Relaxed structures from a DFT study of the etch step (*Si)2(*SiH)SiH + MeOH(g) → (*Si)2(*SiH)Si(OCH3) + H2(g) (MeOH replacing H) on Si(100)-(2×1), with one H on each dimer atom

They can include metastable forms and reference structures, such as a clean host or a free molecule. Learned potentials proposed many of the starting structures, and made any amorphous part.

A slab (CH28OSi56), relaxed in r2SCAN+rVV10 with the first 32 atoms held:
86
Lattice="10.8715 0 0 0 10.8715 0 0 0 27.5" pbc="T T F"
H 0.806 0.806 6.005
H 6.239 0.804 6
H 1.912 1.912 6.005
H 7.35 1.914 6
H 3.524 3.524 6.005
H 8.957 3.522 6
H 4.63 4.63 6.005
H 10.068 4.632 6
H 0.804 6.239 6
H 6.242 6.242 6.005
H 7.348 7.348 6.005
H 1.914 7.35 6
H 3.522 8.957 6
H 8.959 8.959 6.005
H 4.632 10.068 6
H 10.066 10.066 6.005
Si 0 0 6.928
Si 5.436 0 6.928
Si 2.718 2.718 6.928
Si 8.154 2.718 6.928
Si 0 5.436 6.928
Si 5.436 5.436 6.928
Si 2.718 8.154 6.928
Si 8.154 8.154 6.928
Si 4.077 1.359 8.287
Si 9.513 1.359 8.287
Si 1.359 4.077 8.287
Si 6.795 4.077 8.287
Si 4.077 6.795 8.287
Si 9.513 6.795 8.287
Si 1.359 9.513 8.287
Si 6.795 9.513 8.287
Si 8.131 0.022 9.643
Si 5.458 2.695 9.642
Si 10.849 2.743 9.643
Si 8.178 5.413 9.643
Si 2.693 5.459 9.644
Si 0.023 8.129 9.643
Si 5.413 8.176 9.643
Si 2.741 10.848 9.643
Si 1.36 1.36 10.916
Si 4.075 4.075 10.916
Si 6.797 6.796 10.917
Si 9.51 9.508 10.917
Si 6.796 1.36 11.082
Si 9.519 4.083 11.086
Si 1.354 6.791 11.087
Si 4.075 9.511 11.082
Si 2.713 2.721 12.236
Si 5.436 5.436 12.226
Si 8.159 8.146 12.239
Si 0.001 10.87 12.226
Si 5.436 -0.001 12.479
Si 8.157 2.724 12.478
Si -0.001 5.438 12.502
Si 2.714 8.15 12.482
Si 9.588 1.282 13.713
Si 4.004 1.435 13.718
Si 1.442 4.005 13.741
Si 6.721 4.157 13.718
Si 4.15 6.714 13.718
Si 6.87 9.438 13.718
Si 1.278 9.585 13.721
Si 9.438 6.873 13.75
Si 2.221 0.495 14.936
Si 0.517 2.193 14.928
Si 4.938 3.222 14.935
Si 3.239 4.923 14.949
Si 7.631 5.953 14.946
Si 5.93 7.654 14.935
Si 8.657 10.372 14.936
Si 10.358 8.673 14.951
H 10.355 4.649 16.215
H 2.59 0.124 16.335
H 0.126 2.548 16.331
H 5.322 2.841 16.328
O 0.005 5.456 16.273
H 7.973 5.566 16.348
H 5.542 8.034 16.327
H 8.278 10.759 16.329
H 2.907 5.299 16.353
H 10.734 8.342 16.355
C 0.301 5.678 17.648
H 0.957 6.545 17.695
H 0.818 4.822 18.091
H 10.265 5.891 18.224

A slab (CH28OSi56), relaxed in r2SCAN+rVV10 with the first 32 atoms held:
86
Lattice="10.8715 0 0 0 10.8715 0 0 0 27.5" pbc="T T F"
H 0.806 0.806 6.005
H 6.239 0.804 6
H 1.912 1.912 6.005
H 7.35 1.914 6
H 3.524 3.524 6.005
H 8.957 3.522 6
H 4.63 4.63 6.005
H 10.068 4.632 6
H 0.804 6.239 6
H 6.242 6.242 6.005
H 7.348 7.348 6.005
H 1.914 7.35 6
H 3.522 8.957 6
H 8.959 8.959 6.005
H 4.632 10.068 6
H 10.066 10.066 6.005
Si 0 0 6.928
Si 5.436 0 6.928
Si 2.718 2.718 6.928
Si 8.154 2.718 6.928
Si 0 5.436 6.928
Si 5.436 5.436 6.928
Si 2.718 8.154 6.928
Si 8.154 8.154 6.928
Si 4.077 1.359 8.287
Si 9.513 1.359 8.287
Si 1.359 4.077 8.287
Si 6.795 4.077 8.287
Si 4.077 6.795 8.287
Si 9.513 6.795 8.287
Si 1.359 9.513 8.287
Si 6.795 9.513 8.287
Si 8.13 0.023 9.643
Si 5.458 2.695 9.644
Si 10.849 2.742 9.644
Si 8.179 5.412 9.643
Si 2.694 5.459 9.644
Si 0.023 8.129 9.643
Si 5.412 8.177 9.643
Si 2.741 10.85 9.643
Si 1.359 1.361 10.918
Si 4.075 4.076 10.918
Si 6.797 6.795 10.915
Si 9.513 9.511 10.916
Si 6.794 1.36 11.084
Si 9.514 4.078 11.085
Si 1.357 6.793 11.085
Si 4.076 9.514 11.083
Si 2.716 2.72 12.239
Si 5.439 5.435 12.227
Si 8.155 8.153 12.233
Si 0 10.87 12.229
Si 5.435 0.001 12.484
Si 8.155 2.718 12.483
Si 0 5.436 12.492
Si 2.715 8.155 12.482
Si 9.592 1.282 13.72
Si 3.998 1.433 13.727
Si 1.429 3.996 13.738
Si 6.72 4.155 13.722
Si 4.159 6.723 13.714
Si 9.435 6.872 13.731
Si 6.872 9.437 13.722
Si 1.281 9.59 13.724
Si 2.209 0.505 14.947
Si 4.935 3.221 14.941
Si 3.238 4.928 14.927
Si 7.642 5.945 14.945
Si 5.942 7.65 14.941
Si 10.36 8.668 14.943
Si 8.658 10.37 14.941
Si 0.501 2.202 14.955
H 2.589 0.119 16.338
H 0.119 2.566 16.349
H 5.306 2.855 16.34
H 2.898 5.336 16.326
H 8.007 5.566 16.341
H 5.559 8.028 16.333
H 10.735 8.303 16.341
H 8.28 10.748 16.334
H 0.031 5.187 16.447
C 0.177 5.351 17.525
H 1.846 4.385 17.723
H 0.602 6.35 17.671
H 10.073 5.315 18.008
O 0.97 4.339 18.117

A slab (CH28OSi56), relaxed in r2SCAN+rVV10 with the first 32 atoms held:
86
Lattice="10.8715 0 0 0 10.8715 0 0 0 27.5" pbc="T T F"
H 0.806 0.806 6.005
H 6.239 0.804 6
H 1.912 1.912 6.005
H 7.35 1.914 6
H 3.524 3.524 6.005
H 8.957 3.522 6
H 4.63 4.63 6.005
H 10.068 4.632 6
H 0.804 6.239 6
H 6.242 6.242 6.005
H 7.348 7.348 6.005
H 1.914 7.35 6
H 3.522 8.957 6
H 8.959 8.959 6.005
H 4.632 10.068 6
H 10.066 10.066 6.005
Si 0 0 6.928
Si 5.436 0 6.928
Si 2.718 2.718 6.928
Si 8.154 2.718 6.928
Si 0 5.436 6.928
Si 5.436 5.436 6.928
Si 2.718 8.154 6.928
Si 8.154 8.154 6.928
Si 4.077 1.359 8.287
Si 9.513 1.359 8.287
Si 1.359 4.077 8.287
Si 6.795 4.077 8.287
Si 4.077 6.795 8.287
Si 9.513 6.795 8.287
Si 1.359 9.513 8.287
Si 6.795 9.513 8.287
Si 8.13 0.023 9.643
Si 5.459 2.694 9.644
Si 10.849 2.741 9.643
Si 8.178 5.412 9.643
Si 2.695 5.458 9.643
Si 0.023 8.13 9.643
Si 5.412 8.178 9.643
Si 2.741 10.849 9.643
Si 1.36 1.36 10.918
Si 4.076 4.076 10.918
Si 6.796 6.796 10.915
Si 9.512 9.512 10.916
Si 6.794 1.359 11.085
Si 9.513 4.077 11.084
Si 1.359 6.793 11.084
Si 4.077 9.514 11.084
Si -0.001 0 12.23
Si 2.719 2.716 12.236
Si 5.438 5.436 12.228
Si 8.154 8.153 12.232
Si 5.435 0.001 12.488
Si 8.154 2.718 12.484
Si 0 5.436 12.487
Si 2.717 8.154 12.482
Si 9.589 1.281 13.723
Si 4 1.437 13.732
Si 1.433 3.997 13.728
Si 6.719 4.155 13.722
Si 4.158 6.721 13.719
Si 9.435 6.872 13.726
Si 6.872 9.435 13.726
Si 1.28 9.589 13.721
Si 2.209 0.501 14.945
Si 0.505 2.205 14.947
Si 4.938 3.224 14.95
Si 3.232 4.929 14.932
Si 7.647 5.941 14.945
Si 5.945 7.645 14.945
Si 10.364 8.662 14.943
Si 8.661 10.365 14.945
H 2.582 0.112 16.337
H 0.122 2.581 16.339
H 5.324 2.859 16.343
H 2.841 5.332 16.32
H 8.025 5.561 16.338
H 5.561 8.02 16.338
H 10.744 8.288 16.337
H 8.283 10.744 16.338
H 2.84 2.636 17.229
H 3.827 4.598 18.022
C 2.762 2.996 18.265
H 1.79 3.485 18.391
O 3.84 3.843 18.618
H 2.805 2.13 18.925

A slab (CH28OSi56), relaxed in r2SCAN+rVV10 with the first 32 atoms held:
86
Lattice="10.8715 0 0 0 10.8715 0 0 0 27.5" pbc="T T F"
H 0.806 0.806 6.005
H 6.239 0.804 6
H 1.912 1.912 6.005
H 7.35 1.914 6
H 3.524 3.524 6.005
H 8.957 3.522 6
H 4.63 4.63 6.005
H 10.068 4.632 6
H 0.804 6.239 6
H 6.242 6.242 6.005
H 7.348 7.348 6.005
H 1.914 7.35 6
H 3.522 8.957 6
H 8.959 8.959 6.005
H 4.632 10.068 6
H 10.066 10.066 6.005
Si 0 0 6.928
Si 5.436 0 6.928
Si 2.718 2.718 6.928
Si 8.154 2.718 6.928
Si 0 5.436 6.928
Si 5.436 5.436 6.928
Si 2.718 8.154 6.928
Si 8.154 8.154 6.928
Si 4.077 1.359 8.287
Si 9.513 1.359 8.287
Si 1.359 4.077 8.287
Si 6.795 4.077 8.287
Si 4.077 6.795 8.287
Si 9.513 6.795 8.287
Si 1.359 9.513 8.287
Si 6.795 9.513 8.287
Si 8.131 0.023 9.643
Si 5.459 2.696 9.643
Si 10.848 2.741 9.643
Si 8.175 5.413 9.643
Si 2.695 5.459 9.644
Si 0.025 8.13 9.643
Si 5.412 8.176 9.644
Si 2.742 10.847 9.643
Si 1.358 1.356 10.915
Si 4.078 4.079 10.918
Si 6.793 6.794 10.919
Si 9.515 9.513 10.916
Si 6.794 1.36 11.083
Si 9.511 4.077 11.083
Si 1.361 6.796 11.085
Si 4.076 9.511 11.085
Si 0.001 -0.001 12.234
Si 2.719 2.715 12.227
Si 5.434 5.438 12.239
Si 8.156 8.154 12.229
Si 8.153 2.719 12.485
Si 10.87 5.438 12.482
Si 2.718 8.154 12.491
Si 5.437 10.87 12.483
Si 9.588 1.282 13.723
Si 3.999 1.433 13.722
Si 1.432 3.996 13.713
Si 6.72 4.156 13.728
Si 4.158 6.725 13.738
Si 9.435 6.872 13.724
Si 6.873 9.434 13.718
Si 1.282 9.59 13.731
Si 2.209 0.512 14.944
Si 0.505 2.213 14.941
Si 4.931 3.219 14.942
Si 3.225 4.917 14.928
Si 7.648 5.946 14.947
Si 10.359 8.664 14.943
Si 8.656 10.366 14.941
Si 5.951 7.655 14.955
H 2.587 0.147 16.341
H 0.129 2.596 16.334
H 5.296 2.845 16.341
H 2.813 5.258 16.326
H 8.033 5.566 16.338
H 5.587 8.039 16.347
H 10.727 8.288 16.34
H 8.277 10.743 16.335
H 2.917 8.049 16.455
C 2.836 7.997 17.552
H 3.72 6.287 17.796
H 1.828 7.655 17.81
H 2.975 9.002 17.949
O 3.843 7.183 18.125

A slab (CH26OSi56), relaxed in r2SCAN+rVV10 with the first 32 atoms held:
84
Lattice="10.8715 0 0 0 10.8715 0 0 0 27.5" pbc="T T F"
H 0.806 0.806 6.005
H 6.239 0.804 6
H 1.912 1.912 6.005
H 7.35 1.914 6
H 3.524 3.524 6.005
H 8.957 3.522 6
H 4.63 4.63 6.005
H 10.068 4.632 6
H 0.804 6.239 6
H 6.242 6.242 6.005
H 7.348 7.348 6.005
H 1.914 7.35 6
H 3.522 8.957 6
H 8.959 8.959 6.005
H 4.632 10.068 6
H 10.066 10.066 6.005
Si 0 0 6.928
Si 5.436 0 6.928
Si 2.718 2.718 6.928
Si 8.154 2.718 6.928
Si 0 5.436 6.928
Si 5.436 5.436 6.928
Si 2.718 8.154 6.928
Si 8.154 8.154 6.928
Si 4.077 1.359 8.287
Si 9.513 1.359 8.287
Si 1.359 4.077 8.287
Si 6.795 4.077 8.287
Si 4.077 6.795 8.287
Si 9.513 6.795 8.287
Si 1.359 9.513 8.287
Si 6.795 9.513 8.287
Si 8.131 0.023 9.643
Si 5.46 2.694 9.643
Si 10.849 2.742 9.643
Si 8.175 5.414 9.643
Si 2.695 5.459 9.644
Si 0.023 8.13 9.643
Si 5.412 8.176 9.644
Si 2.74 10.85 9.643
Si 1.361 1.362 10.92
Si 4.078 4.076 10.917
Si 6.792 6.792 10.92
Si 9.513 9.512 10.918
Si 6.796 1.358 11.084
Si 9.514 4.081 11.08
Si 1.359 6.795 11.084
Si 4.073 9.512 11.08
Si 0.002 0 12.233
Si 2.723 2.72 12.238
Si 5.434 5.431 12.238
Si 8.154 8.152 12.233
Si 8.16 2.719 12.479
Si 0.001 5.436 12.485
Si 2.718 8.153 12.485
Si 5.434 10.866 12.479
Si 9.592 1.287 13.721
Si 4.005 1.427 13.723
Si 1.438 4.007 13.729
Si 6.726 4.148 13.723
Si 4.147 6.715 13.728
Si 9.436 6.872 13.729
Si 6.866 9.433 13.722
Si 1.282 9.589 13.729
Si 2.212 0.508 14.945
Si 0.51 2.213 14.943
Si 4.956 3.197 14.946
Si 7.646 5.941 14.945
Si 5.941 7.643 14.943
Si 10.35 8.676 14.941
Si 8.65 10.376 14.934
Si 3.258 4.895 14.954
H 2.589 0.129 16.34
H 0.13 2.588 16.338
H 5.328 2.826 16.343
H 8.025 5.564 16.34
H 5.566 8.024 16.338
H 10.703 8.323 16.349
H 8.275 10.75 16.33
H 0.946 5.982 16.37
H 2.219 7.226 16.408
O 2.894 5.259 16.526
C 1.916 6.25 16.806
H 1.808 6.326 17.888

A slab (CH26OSi56), relaxed in r2SCAN+rVV10 with the first 32 atoms held:
84
Lattice="10.8715 0 0 0 10.8715 0 0 0 27.5" pbc="T T F"
H 0.806 0.806 6.005
H 6.239 0.804 6
H 1.912 1.912 6.005
H 7.35 1.914 6
H 3.524 3.524 6.005
H 8.957 3.522 6
H 4.63 4.63 6.005
H 10.068 4.632 6
H 0.804 6.239 6
H 6.242 6.242 6.005
H 7.348 7.348 6.005
H 1.914 7.35 6
H 3.522 8.957 6
H 8.959 8.959 6.005
H 4.632 10.068 6
H 10.066 10.066 6.005
Si 0 0 6.928
Si 5.436 0 6.928
Si 2.718 2.718 6.928
Si 8.154 2.718 6.928
Si 0 5.436 6.928
Si 5.436 5.436 6.928
Si 2.718 8.154 6.928
Si 8.154 8.154 6.928
Si 4.077 1.359 8.287
Si 9.513 1.359 8.287
Si 1.359 4.077 8.287
Si 6.795 4.077 8.287
Si 4.077 6.795 8.287
Si 9.513 6.795 8.287
Si 1.359 9.513 8.287
Si 6.795 9.513 8.287
Si 8.131 0.023 9.643
Si 5.46 2.695 9.644
Si 10.849 2.741 9.643
Si 8.172 5.414 9.644
Si 2.695 5.459 9.644
Si 0.026 8.13 9.642
Si 5.412 8.177 9.644
Si 2.741 10.849 9.642
Si 1.36 1.359 10.916
Si 4.078 4.078 10.918
Si 6.787 6.792 10.923
Si 9.515 9.512 10.914
Si 6.796 1.359 11.084
Si 9.51 4.077 11.079
Si 1.362 6.796 11.085
Si 4.076 9.513 11.083
Si 0.001 -0.001 12.232
Si 2.725 2.714 12.231
Si 5.429 5.433 12.248
Si 8.158 8.151 12.228
Si 8.157 2.717 12.484
Si 10.868 5.436 12.477
Si 2.721 8.155 12.487
Si 5.437 10.87 12.483
Si 9.592 1.281 13.725
Si 4.007 1.434 13.728
Si 1.424 3.993 13.71
Si 6.723 4.148 13.729
Si 4.142 6.719 13.744
Si 9.439 6.871 13.723
Si 6.878 9.436 13.715
Si 1.284 9.591 13.724
Si 2.213 0.509 14.944
Si 0.508 2.21 14.944
Si 4.933 3.227 14.944
Si 3.191 4.914 14.948
Si 7.651 5.941 14.942
Si 5.953 7.649 14.935
Si 10.367 8.66 14.943
Si 8.662 10.362 14.94
H 2.588 0.131 16.339
H 0.128 2.593 16.336
H 5.303 2.85 16.343
H 8.026 5.569 16.339
H 5.605 8.051 16.331
H 10.74 8.284 16.338
H 8.281 10.737 16.334
O 2.64 5.254 16.468
H 3.553 6.924 17.295
H 4.459 5.404 17.488
C 3.457 5.849 17.468
H 2.979 5.682 18.432

A slab (CH26OSi56), relaxed in r2SCAN+rVV10 with the first 32 atoms held:
84
Lattice="10.8715 0 0 0 10.8715 0 0 0 27.5" pbc="T T F"
H 0.806 0.806 6.005
H 6.239 0.804 6
H 1.912 1.912 6.005
H 7.35 1.914 6
H 3.524 3.524 6.005
H 8.957 3.522 6
H 4.63 4.63 6.005
H 10.068 4.632 6
H 0.804 6.239 6
H 6.242 6.242 6.005
H 7.348 7.348 6.005
H 1.914 7.35 6
H 3.522 8.957 6
H 8.959 8.959 6.005
H 4.632 10.068 6
H 10.066 10.066 6.005
Si 0 0 6.928
Si 5.436 0 6.928
Si 2.718 2.718 6.928
Si 8.154 2.718 6.928
Si 0 5.436 6.928
Si 5.436 5.436 6.928
Si 2.718 8.154 6.928
Si 8.154 8.154 6.928
Si 4.077 1.359 8.287
Si 9.513 1.359 8.287
Si 1.359 4.077 8.287
Si 6.795 4.077 8.287
Si 4.077 6.795 8.287
Si 9.513 6.795 8.287
Si 1.359 9.513 8.287
Si 6.795 9.513 8.287
Si 8.131 0.023 9.643
Si 5.46 2.695 9.644
Si 10.848 2.741 9.643
Si 8.172 5.414 9.644
Si 2.696 5.459 9.644
Si 0.026 8.13 9.642
Si 5.412 8.176 9.644
Si 2.741 10.848 9.642
Si 1.36 1.359 10.916
Si 4.078 4.078 10.919
Si 6.787 6.792 10.924
Si 9.515 9.512 10.914
Si 6.796 1.359 11.084
Si 9.51 4.077 11.079
Si 1.362 6.796 11.085
Si 4.077 9.514 11.083
Si 0.001 -0.001 12.231
Si 2.725 2.713 12.231
Si 5.428 5.433 12.249
Si 8.158 8.15 12.228
Si 5.437 -0.001 12.483
Si 8.157 2.717 12.485
Si 10.868 5.435 12.477
Si 2.722 8.155 12.486
Si 9.592 1.281 13.725
Si 4.007 1.435 13.729
Si 1.424 3.992 13.708
Si 6.722 4.147 13.73
Si 4.142 6.721 13.746
Si 9.44 6.87 13.723
Si 6.879 9.436 13.715
Si 1.285 9.591 13.723
Si 2.213 0.509 14.943
Si 0.509 2.209 14.944
Si 4.931 3.227 14.945
Si 3.19 4.916 14.948
Si 7.651 5.941 14.942
Si 5.956 7.65 14.936
Si 10.368 8.659 14.943
Si 8.664 10.361 14.94
H 2.588 0.128 16.338
H 0.13 2.592 16.336
H 5.299 2.849 16.344
H 8.026 5.571 16.34
H 5.611 8.05 16.333
H 10.745 8.282 16.337
H 8.282 10.736 16.334
O 2.631 5.255 16.466
H 3.501 6.983 17.222
H 4.413 5.486 17.532
C 3.409 5.918 17.453
H 2.902 5.803 18.411

A slab (CH26OSi56), relaxed in r2SCAN+rVV10 with the first 32 atoms held:
84
Lattice="10.8715 0 0 0 10.8715 0 0 0 27.5" pbc="T T F"
H 0.806 0.806 6.006
H 6.239 0.804 6
H 1.912 1.912 6.006
H 7.35 1.914 6
H 3.524 3.524 6.006
H 8.957 3.522 6
H 4.63 4.63 6.006
H 10.068 4.632 6
H 0.804 6.239 6
H 6.242 6.242 6.006
H 7.348 7.348 6.006
H 1.914 7.35 6
H 3.522 8.957 6
H 8.959 8.959 6.006
H 4.632 10.068 6
H 10.066 10.066 6.006
Si 0 0 6.928
Si 5.436 0 6.928
Si 2.718 2.718 6.928
Si 8.154 2.718 6.928
Si 0 5.436 6.928
Si 5.436 5.436 6.928
Si 2.718 8.154 6.928
Si 8.154 8.154 6.928
Si 4.077 1.359 8.287
Si 9.513 1.359 8.287
Si 1.359 4.077 8.287
Si 6.795 4.077 8.287
Si 4.077 6.795 8.287
Si 9.513 6.795 8.287
Si 1.359 9.513 8.287
Si 6.795 9.513 8.287
Si 8.131 0.023 9.644
Si 5.46 2.694 9.643
Si 10.85 2.742 9.644
Si 8.175 5.414 9.643
Si 2.695 5.459 9.644
Si 0.024 8.131 9.644
Si 5.412 8.176 9.644
Si 2.74 10.85 9.643
Si 1.362 1.362 10.92
Si 4.078 4.076 10.917
Si 6.792 6.793 10.92
Si 9.513 9.512 10.918
Si 6.796 1.358 11.084
Si 9.514 4.081 11.08
Si 1.359 6.795 11.085
Si 4.073 9.512 11.08
Si 0.002 0 12.233
Si 2.723 2.72 12.237
Si 5.434 5.431 12.237
Si 8.154 8.152 12.233
Si 8.16 2.72 12.479
Si 0.001 5.436 12.485
Si 2.718 8.153 12.485
Si 5.435 10.866 12.479
Si 9.593 1.287 13.721
Si 4.006 1.427 13.723
Si 1.439 4.007 13.728
Si 6.727 4.148 13.723
Si 4.147 6.715 13.728
Si 9.436 6.872 13.728
Si 6.867 9.433 13.721
Si 1.282 9.59 13.728
Si 2.213 0.508 14.945
Si 0.511 2.213 14.943
Si 4.957 3.197 14.945
Si 7.646 5.941 14.945
Si 5.941 7.643 14.943
Si 10.35 8.676 14.941
Si 8.65 10.376 14.934
Si 3.259 4.895 14.953
H 2.59 0.129 16.339
H 0.13 2.588 16.337
H 5.329 2.826 16.342
H 8.026 5.564 16.339
H 5.566 8.024 16.337
H 10.703 8.323 16.348
H 8.275 10.751 16.33
H 0.94 5.967 16.383
H 2.206 7.22 16.401
O 2.895 5.258 16.526
C 1.913 6.244 16.808
H 1.815 6.327 17.89

A slab (CH26OSi56), relaxed in r2SCAN+rVV10 with the first 32 atoms held:
84
Lattice="10.8715 0 0 0 10.8715 0 0 0 27.5" pbc="T T F"
H 0.806 0.806 6.005
H 6.239 0.804 6
H 1.912 1.912 6.005
H 7.35 1.914 6
H 3.524 3.524 6.005
H 8.957 3.522 6
H 4.63 4.63 6.005
H 10.068 4.632 6
H 0.804 6.239 6
H 6.242 6.242 6.005
H 7.348 7.348 6.005
H 1.914 7.35 6
H 3.522 8.957 6
H 8.959 8.959 6.005
H 4.632 10.068 6
H 10.066 10.066 6.005
Si 0 0 6.928
Si 5.436 0 6.928
Si 2.718 2.718 6.928
Si 8.154 2.718 6.928
Si 0 5.436 6.928
Si 5.436 5.436 6.928
Si 2.718 8.154 6.928
Si 8.154 8.154 6.928
Si 4.077 1.359 8.287
Si 9.513 1.359 8.287
Si 1.359 4.077 8.287
Si 6.795 4.077 8.287
Si 4.077 6.795 8.287
Si 9.513 6.795 8.287
Si 1.359 9.513 8.287
Si 6.795 9.513 8.287
Si 8.131 0.023 9.643
Si 5.46 2.694 9.643
Si 10.849 2.742 9.644
Si 8.175 5.414 9.643
Si 2.695 5.459 9.644
Si 0.023 8.13 9.643
Si 5.412 8.176 9.644
Si 2.74 10.85 9.643
Si 1.361 1.362 10.92
Si 4.078 4.076 10.917
Si 6.792 6.792 10.92
Si 9.513 9.512 10.918
Si 6.796 1.358 11.084
Si 9.514 4.08 11.08
Si 1.359 6.795 11.085
Si 4.073 9.511 11.08
Si 0.002 0 12.233
Si 2.723 2.719 12.238
Si 5.434 5.431 12.238
Si 8.153 8.152 12.233
Si 8.16 2.719 12.479
Si 0.001 5.436 12.485
Si 2.718 8.153 12.485
Si 5.434 10.866 12.479
Si 9.592 1.287 13.722
Si 4.006 1.427 13.723
Si 1.438 4.007 13.729
Si 6.727 4.148 13.723
Si 4.147 6.715 13.729
Si 9.436 6.871 13.729
Si 6.866 9.433 13.722
Si 1.282 9.589 13.729
Si 2.213 0.508 14.946
Si 0.51 2.213 14.943
Si 4.956 3.197 14.946
Si 7.646 5.941 14.945
Si 5.941 7.643 14.943
Si 10.349 8.676 14.941
Si 8.649 10.376 14.935
Si 3.258 4.895 14.954
H 2.59 0.128 16.34
H 0.13 2.588 16.338
H 5.328 2.826 16.343
H 8.025 5.564 16.34
H 5.566 8.023 16.338
H 10.702 8.323 16.349
H 8.275 10.75 16.331
H 0.936 5.956 16.391
H 2.194 7.216 16.392
O 2.895 5.258 16.526
C 1.91 6.241 16.808
H 1.818 6.332 17.89
